Relaxed structures from a DFT study of these cases:
- a Ga vacancy near the interface of amorphous SiO2 on amorphous InGaZnO4
- a Ga vacancy with added H near the interface of amorphous SiO2 on amorphous InGaZnO4

They can include metastable forms and reference structures, such as a clean host or a free molecule. Learned potentials proposed many of the starting structures, and made any amorphous part.

A periodic cell (Ga19In20O150Si35Zn20, charge +4, net moment 1 μB), relaxed in HSE06:
244
Lattice="11 0 0 0 11 0 0 0 26.3236" pbc="T T T"
O 6.904 4.555 0.01
Si 9.36 10.103 0.059
O 7.66 9.988 0.163
O 4.629 10.321 0.338
O 6.73 1.906 0.392
O 9.81 0.54 0.514
Zn 8.895 2.142 0.488
O 4.671 3.778 0.582
Zn 0.493 5.793 0.558
O 1.609 7.457 0.559
Ga 6.295 0.162 0.713
O 2.076 2.511 0.714
O 1.961 10.392 0.814
In 5.471 5.816 0.947
O 9.606 5.991 1.081
O 6.803 7.423 1.122
O 10.049 9.017 1.093
Ga 0.907 8.814 1.836
Zn 3.05 3.887 1.875
In 8.755 7.593 1.963
In 1.792 1.027 2.151
O 9.212 3.123 2.151
O 1.09 4.765 2.249
Zn 4.495 9.533 2.466
O 6.085 10.929 2.513
O 4.381 5.468 2.708
Ga 10.738 3.659 2.941
O 2.567 8.525 2.858
O 10.869 7.568 3.152
O 0.659 10.378 3.152
O 3.42 -0.001 3.277
Zn 7.915 2.41 3.293
O 3.201 2.598 3.334
O 6.111 2.937 3.303
O 0.615 2.151 3.62
Zn 3.626 7.074 3.64
Ga 5.59 4.593 3.848
Zn 0.802 6.001 3.826
O 8.172 8.587 3.753
In 4.96 1.308 3.874
Zn 7.327 10.329 3.91
O 7.07 5.69 3.998
O 5.076 8.369 4.041
Ga 2.181 9.911 4.156
O 8.536 0.855 4.283
O 10.296 4.598 4.564
In 10.608 0.595 4.718
Zn 6.725 7.488 4.675
Ga 2.357 2.262 4.949
O 2.405 6.212 4.935
In 9.941 8.183 4.914
O 6.019 0.051 5.31
O 1.755 0.566 5.441
O 4.834 4.743 5.535
In 8.393 5.037 5.475
O 4.128 2.021 5.746
O 2.683 9.047 5.701
Zn 4.92 9.353 5.806
O 10.767 9.8 5.827
O 7.27 3.294 5.888
O 8.611 7.045 6.101
O 1.801 3.579 6.203
Ga 3.115 4.959 6.205
O 0.209 6.978 6.249
In 7.811 1.258 6.343
Zn 10.81 3.667 6.31
O 10.03 1.881 6.35
Ga 1.937 7.534 6.453
O 6.103 7.913 6.683
Ga 5.625 3.595 6.816
O 8.206 10.305 7.025
Ga 4.443 0.937 7.189
In 1.929 10.467 7.252
O 3.156 6.425 7.401
O 9.329 4.791 7.482
O 4.277 10.158 7.549
Ga 7.52 8.69 7.583
Zn 9.999 9.847 7.635
O 5.918 1.865 7.713
Ga 10.032 6.614 7.652
O 3.874 3.915 7.811
Zn 5.213 6.658 7.894
O 6.372 4.866 8.124
O 2.848 1.199 8.237
O 1.63 8.567 8.195
Zn 10.31 1.649 8.297
Ga 2.357 2.971 8.349
O 8.316 2.039 8.493
O 9.173 8.112 8.456
O 0.285 10.983 8.502
O 0.555 3.177 8.739
Ga 8.009 3.974 8.745
O 0.345 6.075 8.968
O 6.865 9.176 9.28
Ga 6.71 1.5 9.434
In 2.345 6.899 9.362
O 4.461 7.603 9.493
Zn 4.864 4.082 9.607
In 4.822 9.621 9.633
Ga 10.842 4.526 9.833
Zn 0.967 9.499 9.927
O 5.309 0.568 10.161
O 3.125 3.01 10.178
O 6.568 3.205 10.172
O 9.093 4.167 10.263
O 3.731 5.518 10.498
In 8.434 8.883 10.531
In 3.068 1.054 10.639
O 2.816 10.062 10.623
O 10.233 9.872 10.728
O 1.597 7.864 11.13
O 8.538 1.17 11.249
O 6.661 6.824 11.284
Ga 4.736 6.857 11.346
O 0.742 4.841 11.435
O 6.973 5.517 11.367
Ga 10.29 0.511 11.544
Zn 2.661 4.282 11.521
O 9.306 7.238 11.613
O 0.963 1.282 11.67
In 7.824 3.053 11.893
O 4.725 8.627 11.977
In 0.326 6.817 12.373
O 7.563 9.367 12.449
O 7.604 5.222 12.453
O 3.545 1.091 12.742
In 2.754 8.988 12.673
O 5.753 2.779 12.916
Zn 7.928 0.289 13.023
O 4.519 5.98 13.069
Zn 0.546 4.062 13.25
O 9.924 10.955 13.33
O 5.984 0.159 13.437
Zn 8.477 7.888 13.445
Ga 5.834 9.213 13.398
Si 4.977 1.429 13.465
O 2.507 4.405 13.47
O 2.14 7.086 13.639
O 10.386 8.314 13.576
In 1.637 1.209 13.704
O 10.338 5.491 13.69
O 8.378 2.228 13.776
O 1.32 10.117 13.803
Si 3.148 5.864 13.917
O 0.026 2.505 14.132
Si 10.732 9.785 14.116
O 6.746 7.864 14.416
O 4.161 9.336 14.434
In 5.228 3.95 14.679
O 4.521 2.004 14.942
Si 9.547 2.497 14.871
O 6.599 5.231 15.164
Si 9.824 5.451 15.229
O 8.713 6.626 15.397
O 9.271 3.962 15.503
O 3.646 5.6 15.47
Si 7.064 6.697 15.529
O 2.397 1.889 15.598
O 10.268 9.891 15.651
O 9.672 1.418 16.045
Si 4.17 9.679 16.036
O 0.108 5.694 16.15
O 5.457 10.594 16.315
O 2.846 10.492 16.493
Si 9.499 10.924 16.641
O 7.914 10.68 16.698
O 4.587 3.825 16.934
Si 2.605 0.998 17.022
O 6.64 7.174 16.997
O 4.301 8.375 16.952
Si 3.636 5.165 17.07
Si 6.533 0.202 17.342
O 6.358 1.831 17.356
O 2.141 4.877 17.55
Si 0.624 5.488 17.657
O 1.268 1.145 17.87
O 3.815 1.557 17.914
Si 5.051 2.592 17.941
Si 5.309 7.493 17.861
O 4.44 6.136 18.051
O 10.121 10.727 18.098
O 0.651 6.962 18.293
O 10.664 4.496 18.474
Si 0.083 0.736 18.912
O 6.346 10.704 18.859
O 10.184 2.028 19.236
O 5.801 8.174 19.234
O 5.338 3.22 19.378
O 2.606 8.034 19.68
Si 10.411 3.531 19.756
Si 1.129 7.378 19.77
Si 5.813 9.648 19.959
O 0.658 0.041 20.233
O 3.159 4.189 20.435
O 0.141 8.461 20.439
O 4.271 9.923 20.356
O 9.139 4.025 20.628
O 0.727 3.491 20.681
Si 4.726 3.943 20.69
O 1.212 6.036 20.652
O 5.38 5.405 20.922
Si 3.309 8.772 20.945
Si 1.774 4.611 21.137
Si 0.645 9.781 21.25
O 6.634 9.756 21.332
O 4.085 7.642 21.806
O 2.143 9.488 21.799
O 4.96 3.026 21.987
Si 8.83 3.97 22.216
Si 5.073 6.416 22.151
O 7.532 3.066 22.514
O 10.713 10.058 22.514
O 6.494 7.032 22.558
O 1.951 4.713 22.728
O 8.595 5.46 22.839
O 8.946 8.115 22.815
Si 6.678 10.396 22.842
O 6.017 0.868 22.876
Si 6.103 2.463 22.981
O 10.162 3.444 22.964
O 8.252 10.648 23.136
Si 7.961 6.902 23.18
Si 9.432 9.582 23.34
O 4.415 5.527 23.363
Si 2.968 5.021 23.928
O 6.014 9.469 23.977
O 5.782 2.929 24.507
Si 10.572 3.463 24.527
O 0.718 2.352 24.783
O 2.987 3.642 24.8
O 2.445 6.288 24.806
O 7.762 6.909 24.809
O 9.771 9.548 24.92
O 2.869 9.055 25.132
O 2.953 0.881 25.186
O 10.907 4.936 25.166
O 9.132 3.205 25.276
Si 2.211 2.34 25.414
In 6.36 8.368 25.615
In 8.754 5.273 25.712
Si 2.819 7.543 25.757
Si 3.096 10.443 25.96
Si 5.962 3.231 26.077
O 4.383 7.298 26.249

A periodic cell (Ga20In20O150Si35Zn20), relaxed in r2SCAN:
245
Lattice="11 0 0 0 11 0 0 0 26.3236" pbc="T T T"
Si 9.319 10.118 0.093
O 7.649 10.059 0.234
O 9.831 0.578 0.393
O 6.774 2.007 0.458
O 4.633 3.811 0.604
Zn 0.433 5.87 0.591
O 1.473 7.613 0.565
Ga 6.305 0.267 0.716
Zn 8.898 2.174 0.651
O 2.05 2.618 0.761
In 5.364 5.902 0.908
O 9.54 6.037 1.075
O 6.725 7.471 1.09
O 2.979 10.642 1.097
O 9.925 9.028 1.161
Zn 2.946 4.01 1.958
In 8.618 7.56 2.061
Ga 0.632 8.741 2.052
In 1.931 1.107 2.238
O 9.098 3.178 2.278
O 1.02 4.897 2.275
O 5.819 10.925 2.442
Zn 4.122 9.641 2.575
O 4.224 5.536 2.658
O 0.637 10.544 2.848
Ga 10.676 3.756 2.95
O 2.271 8.52 3.018
O 5.985 2.967 3.188
O 10.598 7.609 3.266
O 3.17 2.629 3.358
O 0.574 2.262 3.588
Zn 7.832 2.628 3.6
O 3.278 0.001 3.717
Zn 3.474 7.111 3.692
O 8.001 8.661 3.742
Ga 5.489 4.631 3.751
Zn 7.209 10.395 3.788
O 6.961 5.769 3.88
In 4.917 1.335 3.958
Zn 0.608 6.113 3.985
O 4.916 8.404 3.99
O 8.483 0.854 4.25
Ga 1.824 9.919 4.325
O 10.184 4.725 4.541
In 10.562 0.753 4.676
Zn 6.554 7.546 4.655
Ga 2.368 2.341 5.041
O 2.258 6.301 4.981
In 9.689 8.446 5.107
O 6.071 0.037 5.299
O 0.139 9.832 5.333
O 4.727 4.77 5.421
In 8.238 5.13 5.484
O 1.591 0.792 5.611
O 7.291 3.265 5.579
O 4.12 2.054 5.827
O 2.683 9.087 5.786
Zn 4.781 9.43 5.778
O 8.342 7.131 6.047
O 1.702 3.733 6.085
Zn 10.759 3.765 6.232
Ga 3.046 5.034 6.232
O 9.933 2.003 6.328
O 0.035 7.143 6.312
In 7.778 1.16 6.351
Ga 1.827 7.615 6.536
Ga 5.572 3.624 6.697
O 5.948 8.021 6.673
O 8.595 9.841 6.653
In 1.996 10.547 7.299
Ga 4.532 1.092 7.413
O 9.316 4.817 7.399
O 3.09 6.5 7.403
Ga 7.592 8.454 7.402
O 4.261 10.286 7.531
O 6.094 2.016 7.551
O 6.472 5.114 7.602
O 3.865 4.014 7.732
Zn 5.133 6.625 7.84
Ga 10.077 6.589 7.801
Zn 10.472 1.739 8.2
O 1.598 8.614 8.253
Zn 9.653 10.189 8.286
O 8.545 0.978 8.393
O 2.884 1.308 8.355
O 0.384 0.062 8.494
Ga 2.502 3.11 8.525
O 8.904 7.796 8.623
Ga 7.816 4.463 8.688
O 0.65 3.225 8.756
O 0.458 6.051 8.915
O 6.994 9.597 9.202
O 4.534 7.64 9.4
In 2.365 6.988 9.454
Ga 7.215 0.514 9.588
In 4.779 9.651 9.561
O 5.366 0.704 9.812
O 7.025 3.262 9.835
Ga 10.854 4.532 9.818
O 9.036 4.978 10.008
Zn 0.881 9.504 9.967
Zn 5.235 2.728 10.201
O 3.284 2.979 10.308
O 9.984 9.976 10.362
O 3.516 5.734 10.647
In 8.284 8.597 10.631
O 2.89 10.004 10.555
O 6.734 6.696 10.743
In 2.791 1.008 10.752
O 8.095 0.66 11.212
O 9.94 2.559 11.188
Ga 4.948 6.749 11.222
O 1.392 7.993 11.175
Ga 10.182 0.631 11.422
O 0.76 4.833 11.376
Ga 8.096 5.732 11.465
Zn 2.711 4.316 11.604
O 1.011 1.059 11.78
In 7.917 2.709 11.751
O 9.261 7.096 11.815
O 4.738 8.462 11.999
O 5.752 2.418 12.117
In 0.341 6.723 12.479
O 7.526 9.159 12.541
Zn 10.928 3.59 12.615
O 7.601 4.535 12.706
In 2.755 8.869 12.698
O 3.555 1.066 12.793
O 4.675 5.706 13.103
O 9.917 10.753 13.119
Zn 7.889 0.042 13.153
Si 5.092 1.42 13.279
O 5.908 0.005 13.367
O 2.54 4.2 13.484
O 2.282 6.885 13.47
Ga 5.785 9.069 13.451
O 10.355 5.266 13.621
Zn 8.611 7.896 13.629
O 8.278 1.897 13.838
O 10.536 8.226 13.798
O 1.393 10.118 13.819
In 1.721 1.299 13.877
In 5.918 4.146 13.949
Si 3.215 5.617 13.925
O 10.899 2.401 14.092
Si 10.815 9.78 14.081
O 6.752 7.82 14.538
O 4.106 9.159 14.47
O 5.168 2.358 14.571
Si 9.452 2.37 14.863
Si 9.803 5.27 15.136
O 8.719 6.497 15.322
O 9.077 3.859 15.397
O 6.377 5.265 15.537
O 3.502 5.677 15.52
O 10.306 10.029 15.604
Si 7.087 6.663 15.651
O 2.211 1.73 15.769
Si 4.127 9.596 16.05
O 0.038 5.492 16.137
O 9.653 1.48 16.189
O 5.367 10.625 16.17
O 7.87 10.662 16.523
O 2.781 10.307 16.584
Si 9.456 10.944 16.629
O 4.414 3.682 16.996
Si 3.645 5.09 17.021
O 4.446 8.361 17.022
Si 2.502 0.854 17.064
O 6.83 7.23 17.144
Si 6.478 0.159 17.198
O 6.31 1.763 17.369
O 2.144 4.914 17.636
Si 0.604 5.415 17.635
O 3.782 1.353 17.942
Si 4.944 2.475 17.91
Si 5.399 7.398 17.897
O 4.532 6.04 18.003
O 1.267 0.903 18.108
O 9.959 10.693 18.136
O 0.541 6.926 18.235
O 10.649 4.458 18.53
O 6.356 10.506 18.671
Si 10.958 0.647 18.991
O 10.124 1.999 19.298
O 5.797 8.027 19.345
O 5.274 3.031 19.405
O 2.573 8.049 19.549
Si 1.12 7.335 19.676
Si 10.362 3.503 19.803
Si 5.851 9.575 19.874
O 4.318 9.888 20.305
O 0.361 10.971 20.394
O 3.09 3.988 20.501
O 1.299 5.992 20.543
O 0.139 8.358 20.457
Si 4.672 3.784 20.688
O 9.093 4.023 20.694
O 0.637 3.484 20.79
Si 3.314 8.742 20.821
O 5.279 5.275 20.894
Si 1.748 4.576 21.148
O 6.734 9.835 21.192
Si 0.617 9.67 21.297
O 4.033 7.575 21.693
O 2.176 9.479 21.698
O 4.935 2.935 22.039
Si 5.029 6.36 22.065
Si 8.792 3.966 22.285
O 6.488 6.943 22.369
O 7.502 3.049 22.587
O 1.908 4.826 22.735
O 10.849 9.808 22.692
Si 6.797 10.365 22.736
O 8.909 8.062 22.804
O 6.081 0.805 22.938
Si 6.083 2.409 23.041
O 10.115 3.443 23.049
O 8.543 5.439 22.959
O 8.38 10.648 23.019
Si 7.858 6.906 23.181
O 4.385 5.588 23.371
Si 9.444 9.494 23.377
O 6.236 9.257 23.739
Si 2.906 5.184 23.944
O 5.726 2.875 24.56
Si 10.549 3.518 24.607
O 0.727 2.435 24.822
O 2.397 6.506 24.761
O 7.603 6.951 24.794
O 2.922 3.841 24.872
O 9.659 9.451 24.975
O 2.979 1.054 25.165
O 10.897 5.022 25.173
O 2.788 9.267 25.194
O 9.146 3.255 25.413
Si 2.213 2.485 25.467
In 6.286 8.538 25.631
In 8.688 5.352 25.686
Si 2.711 7.733 25.793
O 5.053 10.465 25.931
Si 3.413 10.633 25.865
Si 5.94 3.277 26.116
O 6.83 4.645 26.28
O 4.258 7.467 26.318

A periodic cell (Ga19HIn20O150Si35Zn20, charge -2), relaxed in r2SCAN:
245
Lattice="11 0 0 0 11 0 0 0 26.3236" pbc="T T T"
O 4.795 10.31 0.008
Si 9.325 10.057 0.096
O 7.634 9.959 0.153
O 9.771 0.538 0.382
O 6.742 1.882 0.383
O 1.544 7.484 0.527
Zn 8.858 2.131 0.646
O 4.656 3.743 0.555
Zn 0.464 5.772 0.622
Ga 6.302 0.152 0.741
O 2.179 2.526 0.734
O 2.152 10.482 0.799
In 5.416 5.782 0.948
O 9.561 6.023 1
O 6.687 7.431 1.145
O 10 9.026 1.174
Zn 2.969 3.894 2.026
In 8.668 7.55 1.966
Ga 0.9 8.69 1.964
In 1.91 1.013 2.214
O 9.021 3.217 2.203
O 1.045 4.735 2.224
O 6.084 10.762 2.488
O 4.298 5.378 2.673
Zn 4.652 9.374 2.785
Ga 10.656 3.619 2.905
O 2.662 8.445 2.857
O 5.992 2.823 3.135
O 10.891 7.472 3.119
O 0.748 10.268 3.113
O 0.426 2.01 3.308
O 3.52 10.913 3.313
O 3.137 2.525 3.453
Zn 7.865 2.492 3.553
Zn 3.623 6.964 3.732
O 8.15 8.543 3.701
Ga 5.563 4.485 3.792
O 7.027 5.597 3.936
In 5.04 1.194 4.017
Zn 0.728 5.907 3.997
Zn 7.393 10.28 3.953
O 5.122 8.136 4.228
Ga 2.236 9.86 4.181
O 8.573 0.793 4.265
O 10.301 4.542 4.512
In 10.665 0.602 4.676
O 2.402 6.126 4.934
Zn 6.804 7.376 4.885
In 9.914 8.185 4.868
Ga 2.603 2.232 5.21
O 6.033 10.785 5.245
O 1.817 0.567 5.386
O 4.78 4.571 5.448
O 7.309 3.06 5.505
In 8.292 4.944 5.551
O 2.737 8.991 5.699
O 10.815 9.786 5.721
O 4.313 1.918 5.939
O 8.534 6.997 5.91
Zn 4.955 9.241 5.996
O 0.176 6.965 6.116
O 1.889 3.588 6.249
O 10.184 1.879 6.304
Zn 10.906 3.693 6.315
Ga 3.186 4.999 6.309
In 8.022 1.253 6.432
Ga 1.885 7.537 6.503
Ga 5.637 3.437 6.733
O 6.16 7.867 6.954
O 8.313 10.288 7.012
O 9.523 4.767 7.282
In 2.068 10.5 7.263
O 2.992 6.405 7.448
O 6.748 4.805 7.499
O 6.201 1.757 7.629
Ga 10.049 6.598 7.599
Zn 10.153 9.779 7.598
O 4.242 10.145 7.61
Ga 4.566 0.946 7.718
Ga 7.545 8.791 7.756
O 4.053 3.942 7.896
O 1.504 8.626 8.113
O 2.812 1.309 8.227
O 9.24 8.132 8.314
O 0.378 0.017 8.399
Zn 10.461 1.698 8.364
O 8.544 2.094 8.446
Zn 5.659 6.586 8.436
Ga 2.474 3.082 8.52
Ga 7.999 3.974 8.646
O 0.647 3.259 8.793
O 0.349 6.127 8.85
In 2.213 7.04 9.409
O 6.925 9.319 9.428
Ga 6.878 1.395 9.527
O 4.299 7.699 9.466
O 5.089 0.703 9.741
Ga 10.741 4.625 9.747
In 4.816 9.611 9.811
O 6.651 3.224 9.863
Zn 4.927 4.173 9.901
O 8.959 4.675 9.989
Zn 0.982 9.765 10.021
O 3.249 3.112 10.291
O 5.956 5.824 10.267
O 3.214 5.724 10.668
In 8.565 9.285 10.743
O 2.873 10.183 10.73
O 10.312 10.441 10.711
O 7.784 0.832 11.021
In 3.205 1.177 10.988
O 1.372 8.12 11.106
Ga 4.678 6.717 11.262
O 9.873 2.607 11.432
O 0.535 5.003 11.373
O 9.156 7.451 11.532
Zn 2.336 4.285 11.555
In 7.846 3.003 11.677
Ga 10.566 0.943 11.767
O 1.306 1.595 11.931
H 7.306 5.455 11.905
O 4.736 8.492 12.012
In 0.069 6.957 12.282
O 5.777 2.606 12.362
O 7.484 9.441 12.555
Zn 10.629 3.898 12.687
O 7.498 4.856 12.65
In 2.669 8.936 12.725
Zn 7.871 0.344 13.023
O 3.651 1.19 13.056
O 4.503 5.739 13.081
O 9.9 0.061 13.307
Zn 8.483 7.898 13.335
O 2.128 6.905 13.426
Ga 5.795 9.232 13.448
Si 5.177 1.59 13.516
O 2.407 4.181 13.494
O 5.962 0.163 13.59
O 10.193 5.552 13.661
O 10.372 8.407 13.745
O 1.344 10.204 13.742
O 8.223 2.175 13.836
In 5.883 4.272 13.926
Si 3.053 5.653 13.895
In 1.885 2.005 13.961
Si 10.791 9.92 14.099
O 10.857 2.675 14.175
O 6.748 7.847 14.385
O 4.103 9.246 14.475
O 5.148 2.533 14.809
Si 9.396 2.55 14.896
Si 9.723 5.462 15.196
O 9.03 4.03 15.484
O 6.294 5.413 15.53
O 3.374 5.668 15.493
O 8.664 6.648 15.543
Si 7.027 6.807 15.617
O 10.367 10.118 15.668
O 2.134 2.071 15.944
Si 4.051 9.727 16.034
O 0.034 5.608 16.134
O 9.563 1.577 16.181
O 5.364 10.632 16.272
O 2.737 10.559 16.463
Si 9.457 0.03 16.622
O 7.876 10.685 16.598
Si 3.587 5.14 17.004
O 6.621 7.496 17.031
Si 2.485 1.045 17.098
O 4.425 3.781 17.064
O 4.172 8.501 17.076
Si 6.492 0.194 17.255
O 6.336 1.803 17.392
Si 0.58 5.478 17.623
O 2.103 4.936 17.659
Si 5.225 7.548 17.842
Si 4.982 2.546 17.909
O 3.802 1.444 17.981
O 4.431 6.153 17.959
O 9.968 10.783 18.139
O 1.294 0.998 18.199
O 0.554 6.974 18.268
O 10.604 4.531 18.518
O 6.357 10.597 18.766
Si 10.951 0.714 19.011
O 10.089 2.053 19.318
O 5.672 8.109 19.315
O 5.36 3.091 19.404
O 2.575 8.103 19.608
Si 1.132 7.368 19.705
Si 10.354 3.562 19.78
Si 5.806 9.623 19.911
O 0.331 0.01 20.413
O 3.127 4.008 20.444
O 4.29 9.967 20.393
O 0.131 8.378 20.482
O 1.331 6.025 20.574
O 0.662 3.508 20.721
Si 4.71 3.837 20.657
O 9.121 4.096 20.715
O 5.276 5.346 20.867
Si 3.3 8.797 20.887
Si 1.782 4.578 21.102
Si 0.585 9.705 21.308
O 6.69 9.759 21.256
O 4.035 7.626 21.75
O 2.136 9.515 21.75
O 4.973 2.99 22.011
Si 5.022 6.389 22.073
Si 8.826 3.937 22.296
O 6.487 6.948 22.412
O 7.55 2.986 22.537
O 1.94 4.737 22.696
O 10.774 9.841 22.677
O 8.903 8.011 22.84
Si 6.714 10.329 22.79
O 6.045 0.803 22.887
Si 6.105 2.404 22.997
O 10.16 3.404 23.032
O 8.526 5.38 23.032
O 8.292 10.571 23.121
Si 7.851 6.86 23.23
O 4.397 5.552 23.342
Si 9.414 9.455 23.41
O 6.057 9.315 23.836
Si 2.937 5.072 23.907
O 5.778 2.881 24.51
Si 10.584 3.43 24.604
O 2.385 6.366 24.726
O 0.763 2.35 24.828
O 2.981 3.709 24.791
O 7.579 6.911 24.833
O 9.711 9.389 24.986
O 3.028 0.944 25.11
O 2.849 9.091 25.088
O 10.923 4.927 25.18
Si 2.272 2.378 25.445
O 9.159 3.159 25.365
In 8.715 5.26 25.656
Si 2.758 7.586 25.734
In 6.188 8.447 25.668
Si 3.188 10.495 25.891
Si 5.96 3.201 26.089
O 4.308 7.281 26.224
O 6.888 4.541 26.303

A periodic cell (Ga19HIn20O150Si35Zn20, charge -2), relaxed in r2SCAN:
245
Lattice="11 0 0 0 11 0 0 0 26.3236" pbc="T T T"
O 4.783 10.316 0.02
O 7.634 9.976 0.141
Si 9.326 10.071 0.079
O 9.772 0.553 0.359
O 6.734 1.898 0.374
O 1.551 7.492 0.517
Zn 8.849 2.138 0.633
O 4.648 3.763 0.56
Zn 0.475 5.783 0.598
Ga 6.3 0.167 0.729
O 2.171 2.522 0.714
O 2.138 10.474 0.787
In 5.431 5.803 0.967
O 9.574 6.03 0.991
O 6.708 7.446 1.135
O 10.012 9.043 1.153
Ga 0.908 8.715 1.943
Zn 2.99 3.894 1.996
In 8.692 7.564 1.956
In 1.912 1.02 2.199
O 9.028 3.226 2.185
O 1.067 4.745 2.199
O 6.08 10.791 2.477
O 4.296 5.397 2.675
Zn 4.632 9.405 2.725
O 2.655 8.464 2.847
Ga 10.671 3.632 2.867
O 6.007 2.843 3.135
O 10.902 7.486 3.099
O 0.746 10.289 3.101
O 0.438 2.029 3.301
O 3.517 10.928 3.304
O 3.158 2.525 3.419
Zn 7.872 2.518 3.549
Zn 3.642 6.995 3.719
O 8.18 8.587 3.672
Ga 5.569 4.503 3.788
O 7.028 5.628 3.87
Zn 7.404 10.312 3.918
In 5.032 1.222 4.011
Zn 0.762 5.923 3.958
O 5.133 8.187 4.168
Ga 2.231 9.881 4.174
O 8.576 0.827 4.255
O 10.3 4.584 4.452
In 10.666 0.615 4.663
Zn 6.817 7.42 4.815
O 2.41 6.182 4.935
In 9.939 8.187 4.859
Ga 2.593 2.241 5.176
O 6.074 10.849 5.238
O 1.813 0.577 5.385
O 4.789 4.6 5.438
O 7.319 3.128 5.528
In 8.335 4.981 5.454
O 2.764 9.029 5.691
O 10.823 9.798 5.701
O 8.53 7.013 5.846
O 4.285 1.911 5.942
Zn 4.989 9.304 5.942
O 1.817 3.641 6.068
O 0.223 6.995 6.133
O 10.174 1.888 6.287
Zn 10.88 3.699 6.25
Ga 3.149 4.974 6.274
In 7.994 1.265 6.416
Ga 1.953 7.55 6.491
Ga 5.595 3.469 6.762
O 6.164 7.91 6.843
O 8.298 10.293 7.015
O 9.51 4.783 7.224
In 2.114 10.515 7.263
O 3.205 6.472 7.386
O 6.199 1.826 7.632
O 6.627 4.869 7.601
Ga 10.118 6.572 7.612
Zn 10.135 9.808 7.566
O 4.282 10.138 7.611
Ga 7.569 8.739 7.723
Ga 4.611 0.942 7.771
O 3.932 3.96 7.79
Zn 5.359 6.481 8.033
O 1.635 8.606 8.142
O 2.864 1.295 8.335
Zn 10.494 1.701 8.319
O 9.288 8.112 8.252
O 0.405 0.002 8.353
O 8.565 2.092 8.431
Ga 2.55 3.084 8.632
Ga 7.99 4.009 8.648
O 0.714 3.222 8.823
O 0.487 6.061 8.78
In 2.318 7.011 9.409
O 6.975 9.296 9.393
O 4.535 7.515 9.5
Ga 6.981 1.363 9.55
O 5.188 0.649 9.733
Ga 10.794 4.608 9.726
In 4.881 9.525 9.768
O 6.781 3.184 9.916
O 9.022 4.777 9.892
Zn 1.008 9.703 9.981
O 3.314 3.083 10.395
Zn 5.115 3.836 10.654
O 3.223 5.734 10.747
O 2.937 10.099 10.661
O 10.357 10.424 10.658
In 8.572 9.335 10.752
O 6.036 5.586 10.854
O 7.881 0.76 11.041
In 3.185 1.089 10.961
O 1.407 8.083 11.096
O 9.89 2.624 11.414
O 0.533 5.001 11.372
Ga 4.679 6.668 11.406
O 9.188 7.48 11.474
Zn 2.322 4.29 11.595
H 6.74 5.375 11.601
Ga 10.543 0.93 11.716
In 7.889 3.003 11.796
O 1.297 1.539 11.897
O 4.711 8.457 12.045
O 5.684 2.534 12.207
In 0.064 6.955 12.274
O 7.452 9.387 12.556
Zn 10.618 3.915 12.7
O 7.46 4.78 12.739
In 2.66 8.885 12.748
Zn 7.865 0.279 13.048
O 3.612 1.153 13.048
O 4.462 5.692 13.201
O 9.896 0.021 13.255
Zn 8.432 7.787 13.26
Si 5.143 1.583 13.445
O 5.934 0.158 13.546
O 2.336 4.159 13.532
O 2.091 6.875 13.458
Ga 5.782 9.21 13.469
O 10.17 5.559 13.67
O 10.326 8.372 13.739
O 1.324 10.154 13.735
In 1.847 1.968 13.936
O 8.205 2.085 13.878
Si 2.998 5.618 13.961
In 5.978 4.314 14.06
Si 10.762 9.881 14.075
O 10.829 2.646 14.157
O 6.753 7.818 14.407
O 4.097 9.222 14.493
O 5.178 2.544 14.723
Si 9.385 2.518 14.908
Si 9.709 5.441 15.208
O 9.008 4.003 15.473
O 3.287 5.667 15.559
O 8.661 6.618 15.607
O 10.333 10.107 15.641
O 6.246 5.461 15.687
Si 7.033 6.831 15.685
O 2.15 2.053 15.913
Si 4.038 9.713 16.048
O 0.036 5.551 16.136
O 9.578 1.566 16.203
O 5.351 10.626 16.266
O 2.721 10.543 16.468
Si 9.448 0.013 16.623
O 7.863 10.69 16.609
Si 2.472 1.037 17.084
O 4.402 3.769 17.066
Si 3.567 5.136 17.051
O 6.629 7.571 17.076
O 4.157 8.497 17.101
Si 6.473 0.189 17.258
O 6.311 1.801 17.386
Si 0.564 5.453 17.635
O 2.091 4.922 17.729
Si 4.959 2.537 17.917
Si 5.219 7.553 17.87
O 3.782 1.432 17.98
O 4.436 6.148 17.986
O 9.972 10.754 18.134
O 1.269 1.018 18.169
O 0.519 6.957 18.265
O 10.577 4.507 18.518
O 6.321 10.596 18.768
Si 10.945 0.703 18.999
O 10.07 2.029 19.327
O 5.336 3.079 19.411
O 5.645 8.108 19.35
O 2.544 8.089 19.606
Si 1.097 7.359 19.701
Si 10.338 3.541 19.782
Si 5.774 9.631 19.923
O 0.359 0.002 20.392
O 3.115 4.031 20.448
O 4.253 9.964 20.401
O 0.098 8.377 20.471
O 1.287 6.022 20.582
O 0.652 3.496 20.717
Si 4.696 3.837 20.662
O 9.102 4.079 20.708
O 5.287 5.336 20.867
Si 3.273 8.78 20.885
Si 1.759 4.579 21.103
Si 0.569 9.698 21.298
O 6.659 9.784 21.264
O 4.014 7.608 21.742
O 2.11 9.481 21.761
O 4.947 2.987 22.015
Si 5.015 6.383 22.068
Si 8.807 3.937 22.29
O 6.472 6.959 22.413
O 7.527 2.993 22.539
O 1.921 4.738 22.697
O 10.743 9.865 22.654
O 8.886 8.023 22.824
Si 6.688 10.342 22.8
O 6.021 0.814 22.912
Si 6.083 2.415 23.005
O 10.143 3.403 23.022
O 8.517 5.388 23.01
O 8.267 10.581 23.128
Si 7.843 6.865 23.219
O 4.39 5.54 23.331
Si 9.394 9.466 23.397
O 6.032 9.322 23.841
Si 2.931 5.065 23.901
O 5.76 2.906 24.513
Si 10.574 3.434 24.591
O 2.393 6.357 24.73
O 0.751 2.35 24.811
O 2.977 3.698 24.778
O 7.582 6.915 24.824
O 9.704 9.394 24.971
O 3.015 0.936 25.095
O 2.856 9.087 25.076
O 10.92 4.93 25.164
Si 2.26 2.371 25.427
O 9.149 3.17 25.355
In 8.713 5.268 25.655
Si 2.767 7.585 25.729
In 6.195 8.451 25.665
Si 3.18 10.491 25.882
Si 5.949 3.22 26.091
O 4.316 7.288 26.225
O 6.883 4.555 26.308
